Relaxed point defects in Nb3Al2C (P4132)

Each is one defect in a periodic cell, named by the atoms that it adds and removes. Nearby atoms may have rearranged, and its site needn't be the most stable one. Unless it was free, the lattice is the bulk crystal's, which may come from another functional.

One interstitial Cu atom (Al32C16CuNb48), relaxed in r2SCAN with the lattice free:
97
Lattice="-7.102 -7.102 -7.13 -7.1041 -7.1041 7.1343 -7.1224 7.1203 7.1321" pbc="T T T"
Nb -8.545 -7.41 -4.463
Nb -6.193 -5.645 -3.872
Nb -9.788 -5.022 -3.253
C -7.984 -6.216 -2.677
Nb -4.879 -3.345 -2.349
Al -9.48 -2.239 -2.182
Nb -7.415 -4.462 -1.451
Al -11.901 -5.823 -1.314
Nb -9.187 -6.787 -0.898
C -13.319 -2.655 -0.898
C -6.243 -2.664 -0.845
Al -10.151 -4.073 -0.482
Nb -11.512 -8.559 -0.345
Nb -11.534 -1.461 -0.313
Nb -4.43 -1.444 -0.289
Nb -7.99 -2.091 0.326
Al -13.736 -6.494 0.386
Al -13.695 0.492 0.48
Nb -12.629 -11.095 0.553
C -9.758 -7.991 0.882
Nb -5.618 -3.871 0.913
Nb -12.741 -3.841 0.889
C -9.771 -0.877 0.899
C -2.639 -0.89 0.89
Al -15.437 -11.927 1.255
Al -15.476 -4.793 1.297
Al -8.361 -4.83 1.284
Nb -10.969 0.907 1.45
Nb -10.952 -6.186 1.457
Nb -3.859 0.889 1.451
Nb -10.329 -9.781 2.077
Nb -10.333 -2.66 2.107
Nb -3.207 -2.669 2.107
Al -12.939 -7.979 2.167
Al -12.93 -1.251 2.286
Al -5.824 -1.275 2.282
C -11.578 -11.501 2.669
Cu -13 -10.079 2.669
Nb -15.681 -7.397 2.669
Nb -8.564 -7.429 2.667
C -11.542 -4.425 2.679
Nb -8.562 -0.31 2.667
Al -14.705 -3.017 3.065
Al -7.597 -3.048 3.052
Al -15.099 -10.14 3.172
Nb -6.203 -5.665 3.228
Nb -6.212 1.461 3.228
Nb -13.335 -5.589 3.261
Nb -16.844 -5.01 3.87
Nb -9.761 -5.013 3.884
Nb -9.779 2.096 3.885
Al -11.151 -7.642 4.084
Al -11.156 -0.492 4.063
Al -4.042 -0.511 4.05
C -7.982 -6.233 4.444
Nb -5.001 -3.254 4.422
C -7.995 0.899 4.436
Nb -5.031 3.869 4.445
C -15.074 -6.228 4.477
Nb -12.108 -3.223 4.463
Al -16.485 -2.257 4.833
Al -9.376 -2.273 4.842
Al -9.364 4.822 4.854
Nb -13.887 -8.037 4.994
Nb -13.893 -0.872 5.03
Nb -6.781 -0.882 5.008
Nb -7.428 -4.442 5.623
Nb -7.411 2.662 5.648
Nb -14.527 -4.425 5.671
Al -19.007 -5.855 5.804
Al -11.921 -5.833 5.844
Al -11.921 1.244 5.881
Nb -16.283 -6.79 6.24
Nb -9.182 -6.794 6.234
C -13.321 -2.655 6.234
C -6.208 -2.629 6.179
Nb -9.187 0.307 6.229
Al -17.22 -4.056 6.588
Al -10.143 -4.055 6.624
Al -10.121 3.031 6.665
Nb -11.551 -1.449 6.797
Nb -15.104 -2.083 7.439
Nb -7.98 5.027 7.448
Nb -7.94 -2.089 7.475
Al -13.704 -6.6 7.627
Al -13.72 0.509 7.636
Nb -12.754 -3.868 8.006
C -9.748 -0.903 7.992
Al -15.484 -4.82 8.406
Nb -10.966 0.867 8.599
Nb -10.388 -2.641 9.208
Al -12.959 -1.271 9.404
C -11.551 -4.434 9.79
C -11.523 2.648 9.799
Al -14.726 -3.047 10.183
Al -11.184 -0.5 11.172
Nb -13.901 -0.894 12.151
